Relaxed crystal structures

CaYRh4Ge4 (P4/mmm), relaxed in r2SCAN:
{"group": "P4/mmm", "cell": {"a": 4.128, "c": 10.345}, "sites": [["Ca", "1a", 0, 0, 0], ["Y", "1d", 0.5, 0.5, 0.5], ["Rh", "4i", 0, 0.5, 0.2532], ["Ge", "2g", 0, 0, 0.3775], ["Ge", "2h", 0.5, 0.5, 0.1261]]}

YFe2Ge2 (I4/mmm), relaxed in r2SCAN:
{"group": "I4/mmm", "cell": {"a": 3.919, "c": 10.878}, "sites": [["Y", "2a", 0, 0, 0], ["Fe", "4d", 0, 0.5, 0.25], ["Ge", "4e", 0, 0, 0.3857]]}

YFe2Ge2 (I4/mmm), relaxed in PBEsol:
{"group": "I4/mmm", "cell": {"a": 3.921, "c": 10.123}, "sites": [["Y", "2a", 0, 0, 0], ["Fe", "4d", 0, 0.5, 0.25], ["Ge", "4e", 0, 0, 0.3738]]}

YCo2Ge2 (I4/mmm), relaxed in r2SCAN:
{"group": "I4/mmm", "cell": {"a": 4.003, "c": 9.854}, "sites": [["Y", "2a", 0, 0, 0], ["Co", "4d", 0, 0.5, 0.25], ["Ge", "4e", 0, 0, 0.3693]]}

YFe4Ge2 (P42/mnm), relaxed in r2SCAN:
{"group": "P4_2/mnm", "cell": {"a": 7.726, "c": 3.564}, "sites": [["Y", "2b", 0, 0, 0.5], ["Fe", "8i", 0.0775, 0.3485, 0], ["Ge", "4g", 0.2175, 0.7825, 0]]}

YFe4Ge2 (P42/mnm), no spin, relaxed in r2SCAN:
{"group": "P4_2/mnm", "cell": {"a": 7.188, "c": 3.704}, "sites": [["Y", "2b", 0, 0, 0.5], ["Fe", "8i", 0.0785, 0.3589, 0], ["Ge", "4g", 0.2192, 0.7808, 0]]}

YFe2GeSi (I4mm), relaxed in r2SCAN:
{"group": "I4mm", "cell": {"a": 3.891, "c": 10.662}, "sites": [["Y", "2a", 0, 0, 0], ["Fe", "4b", 0, 0.5, 0.2574], ["Si", "2a", 0, 0, 0.3871], ["Ge", "2a", 0, 0, 0.6156]]}

YFeCoGe2 (I-4m2), relaxed in r2SCAN:
{"group": "I-4m2", "cell": {"a": 3.939, "c": 10.584}, "sites": [["Y", "2a", 0, 0, 0], ["Fe", "2c", 0, 0.5, 0.25], ["Co", "2d", 0, 0.5, 0.75], ["Ge", "4e", 0, 0, 0.3818]]}

YCo4Ge2 (P42/mnm), relaxed in PBEsol:
{"group": "P4_2/mnm", "cell": {"a": 7.164, "c": 3.647}, "sites": [["Y", "2b", 0, 0, 0.5], ["Co", "8i", 0.0804, 0.3545, 0], ["Ge", "4g", 0.2232, 0.7768, 0]]}

YFeGeSi (Cmcm), relaxed in r2SCAN:
{"group": "Cmcm", "cell": {"a": 4.005, "b": 17.074, "c": 3.982}, "sites": [["Y", "4c", 0, 0.1108, 0.25], ["Fe", "4c", 0, 0.7484, 0.25], ["Si", "4c", 0, 0.3117, 0.25], ["Ge", "4c", 0, 0.4582, 0.25]]}

YThFe4Ge4 (P4/mmm), relaxed in r2SCAN:
{"group": "P4/mmm", "cell": {"a": 3.996, "c": 10.846}, "sites": [["Th", "1a", 0, 0, 0], ["Y", "1d", 0.5, 0.5, 0.5], ["Fe", "4i", 0, 0.5, 0.2524], ["Ge", "2g", 0, 0, 0.3856], ["Ge", "2h", 0.5, 0.5, 0.1194]]}

YFeGe2 (Cmcm), relaxed in r2SCAN:
{"group": "Cmcm", "cell": {"a": 3.971, "b": 17.983, "c": 4.093}, "sites": [["Y", "4c", 0, 0.1013, 0.25], ["Fe", "4c", 0, 0.7481, 0.25], ["Ge", "4c", 0, 0.3255, 0.25], ["Ge", "4c", 0, 0.4633, 0.25]]}

YThFe4Ge2Si2 (P4/mmm), relaxed in r2SCAN:
{"group": "P4/mmm", "cell": {"a": 3.966, "c": 10.661}, "sites": [["Th", "1a", 0, 0, 0], ["Y", "1d", 0.5, 0.5, 0.5], ["Fe", "4i", 0, 0.5, 0.2464], ["Ge", "2g", 0, 0, 0.3835], ["Si", "2h", 0.5, 0.5, 0.1164]]}

YThFe4Ge4 (P4/mmm), relaxed in PBEsol:
{"group": "P4/mmm", "cell": {"a": 4.034, "c": 9.737}, "sites": [["Th", "1a", 0, 0, 0], ["Y", "1d", 0.5, 0.5, 0.5], ["Fe", "4i", 0, 0.5, 0.2512], ["Ge", "2g", 0, 0, 0.3668], ["Ge", "2h", 0.5, 0.5, 0.1362]]}

Y2Fe3NiGe2Si2 (C2), relaxed in r2SCAN:
{"group": "C2", "cell": {"a": 5.569, "b": 10.277, "c": 5.568, "beta": 90.15}, "sites": [["Y", "4c", 0.2489, 0, 0.2505], ["Ni", "2a", 0, 0.2577, 0], ["Fe", "2a", 0, 0.756, 0], ["Fe", "2b", 0, 0.2556, 0.5], ["Fe", "2b", 0, 0.7559, 0.5], ["Si", "4c", 0.2461, 0.38, 0.2437], ["Ge", "4c", 0.2479, 0.1189, 0.7555]]}

YFeNiGeSi (Imm2), relaxed in r2SCAN:
{"group": "Imm2", "cell": {"a": 4.001, "b": 4.019, "c": 9.758}, "sites": [["Y", "2a", 0, 0, 0], ["Fe", "2b", 0, 0.5, 0.2562], ["Ni", "2b", 0, 0.5, 0.7566], ["Si", "2a", 0, 0, 0.3696], ["Ge", "2a", 0, 0, 0.6271]]}

CaYFe2Ni2Ge2Si2 (P-4m2), relaxed in r2SCAN:
{"group": "P-4m2", "cell": {"a": 4.004, "c": 9.953}, "sites": [["Ca", "1a", 0, 0, 0], ["Y", "1c", 0.5, 0.5, 0.5], ["Fe", "2g", 0, 0.5, 0.2603], ["Ni", "2g", 0, 0.5, 0.7393], ["Si", "2e", 0, 0, 0.3767], ["Ge", "2f", 0.5, 0.5, 0.133]]}

Y3Fe4Ni2Ge3Si3 (Imm2), relaxed in r2SCAN:
{"group": "Imm2", "cell": {"a": 3.955, "b": 11.906, "c": 10.11}, "sites": [["Y", "2a", 0, 0, 0], ["Y", "4d", 0, 0.3334, 0.0011], ["Ni", "2b", 0, 0.5, 0.2561], ["Ni", "2b", 0, 0.5, 0.7605], ["Fe", "4d", 0, 0.1714, 0.2574], ["Fe", "4d", 0, 0.1716, 0.7543], ["Si", "2a", 0, 0, 0.3742], ["Si", "4d", 0, 0.3383, 0.3772], ["Ge", "2a", 0, 0, 0.6249], ["Ge", "4d", 0, 0.3383, 0.6213]]}
